Relaxed point defects in SiC (F-43m)

Each is one defect in a periodic cell, named by the atoms that it adds and removes. Nearby atoms may have rearranged, and its site needn't be the most stable one. Unless it was free, the lattice is the bulk crystal's, which may come from another functional.

N in place of one C atom (C71NSi72, charge +1), relaxed in r2SCAN+rVV10:
144
Lattice="-8.7047 -6.5285 6.5285 -8.7047 -6.5285 -6.5285 8.7047 -6.5285 6.5285" pbc="T T T"
C -9.78 -7.603 -5.437
Si -6.515 -6.542 -4.338
C -7.622 -7.603 -3.279
C -5.454 -5.436 -3.278
Si -13.057 -10.874 -2.177
Si -10.88 -8.702 -2.179
Si -6.524 -8.705 -2.177
Si -4.353 -6.535 -2.175
C -14.158 -11.972 -1.074
C -11.969 -9.79 -1.089
C -7.617 -9.788 -1.093
C -3.264 -9.795 -1.086
C -9.792 -7.614 -1.091
C -5.44 -7.618 -1.089
C -3.268 -5.443 -1.092
Si -13.048 -13.054 0.002
Si -10.878 -10.878 -0.003
Si -6.528 -10.88 -0.001
Si -2.185 -10.883 0.001
Si -8.704 -8.703 -0.002
Si -4.352 -8.706 0.003
Si 0 -8.696 0.002
Si -6.527 -6.529 0.002
Si -2.178 -6.53 0.001
Si -4.352 -4.353 -0.002
Si -0.003 -4.354 -0.002
Si -2.177 -2.177 -0.007
C -14.158 -14.131 1.084
C -9.791 -14.145 1.09
C -11.965 -11.968 1.088
C -7.617 -11.968 1.088
C -3.269 -11.969 1.087
N 1.088 -11.969 1.087
C -9.791 -9.791 1.086
C -5.443 -9.792 1.089
C -1.076 -9.807 1.084
C -7.617 -7.615 1.087
C -3.262 -7.62 1.09
C 1.088 -7.614 1.088
C -5.439 -5.44 1.088
C -1.09 -5.441 1.088
C -3.261 -3.261 1.086
C 1.088 -3.266 1.087
Si -13.057 -15.233 2.183
Si -10.878 -13.059 2.179
Si -6.529 -13.057 2.176
Si -2.185 -13.055 2.174
Si -13.049 -10.882 2.174
Si -8.706 -10.88 2.176
Si -4.356 -10.878 2.178
Si -0.015 -10.866 2.191
Si -10.882 -8.706 2.172
Si -6.53 -8.703 2.176
Si -2.177 -8.704 2.183
Si 2.175 -8.697 2.175
Si -8.707 -6.529 2.173
Si -4.352 -6.527 2.178
Si -0.002 -6.527 2.178
Si -2.177 -4.351 2.175
Si 2.178 -4.354 2.177
Si 0 -2.184 2.174
C -5.44 -16.319 3.265
C -11.969 -14.146 3.266
C -7.617 -14.149 3.269
C -3.264 -14.142 3.262
C -9.791 -11.97 3.265
C -5.443 -11.967 3.265
C -1.076 -11.973 3.25
C -11.97 -9.794 3.262
C -7.617 -9.788 3.268
C -3.265 -9.791 3.265
C 1.093 -9.806 3.251
C -9.793 -7.617 3.263
C -5.442 -7.614 3.266
C -1.089 -7.616 3.266
C 3.263 -7.619 3.262
C -3.268 -5.438 3.268
C 1.088 -5.44 3.263
C -1.087 -3.262 3.261
C 3.265 -3.264 3.265
Si -4.352 -13.053 4.35
Si 4.35 -8.707 4.35
Si -6.529 -6.526 4.344
Si -10.88 -15.235 4.355
Si -6.524 -15.232 4.352
Si -8.705 -13.058 4.354
Si 0.001 -13.055 4.36
Si -10.882 -10.884 4.35
Si -6.53 -10.879 4.353
Si -2.176 -10.873 4.353
Si 2.175 -10.882 4.36
Si -8.71 -8.704 4.352
Si -4.354 -8.701 4.355
Si -0.005 -8.704 4.353
Si -2.177 -6.524 4.355
Si 2.175 -6.53 4.351
Si 0.001 -4.351 4.35
Si 4.353 -4.356 4.354
C -9.792 -14.147 5.443
C -5.44 -14.144 5.439
C -7.617 -11.968 5.441
C -3.261 -11.966 5.436
C 1.087 -11.969 5.442
C -9.793 -9.792 5.438
C -5.442 -9.79 5.442
C -1.089 -9.791 5.44
C 3.263 -9.795 5.438
C -3.265 -7.614 5.443
C 1.088 -7.621 5.436
C 5.44 -7.618 5.438
C -1.086 -5.438 5.439
C 3.262 -5.442 5.439
C -9.78 -18.493 5.454
C -7.622 -16.335 5.455
C -7.611 -7.602 5.453
Si -6.514 -17.394 6.514
Si -4.353 -15.232 6.522
Si -6.527 -13.054 6.527
Si -2.178 -13.055 6.526
Si -4.352 -10.878 6.529
Si -0.002 -10.878 6.53
Si -6.53 -8.712 6.53
Si -2.177 -8.701 6.532
Si 2.175 -8.706 6.528
Si -8.719 -6.543 6.514
Si -0.001 -6.528 6.528
Si 4.349 -6.531 6.526
C -5.453 -16.334 7.621
C -3.268 -14.148 7.614
C -5.439 -11.968 7.616
C -1.09 -11.968 7.616
C -3.268 -9.788 7.618
C 1.088 -9.793 7.617
C 3.262 -7.617 7.615
Si -4.352 -13.058 8.704
Si -2.177 -10.881 8.705
Si 2.178 -10.879 8.703
Si 0.001 -8.705 8.706
Si 4.353 -8.703 8.701
C -3.261 -11.97 9.796
C 1.088 -11.969 9.791
C -1.088 -9.795 9.795
Si -2.177 -13.063 10.88
Si 0.001 -10.882 10.873
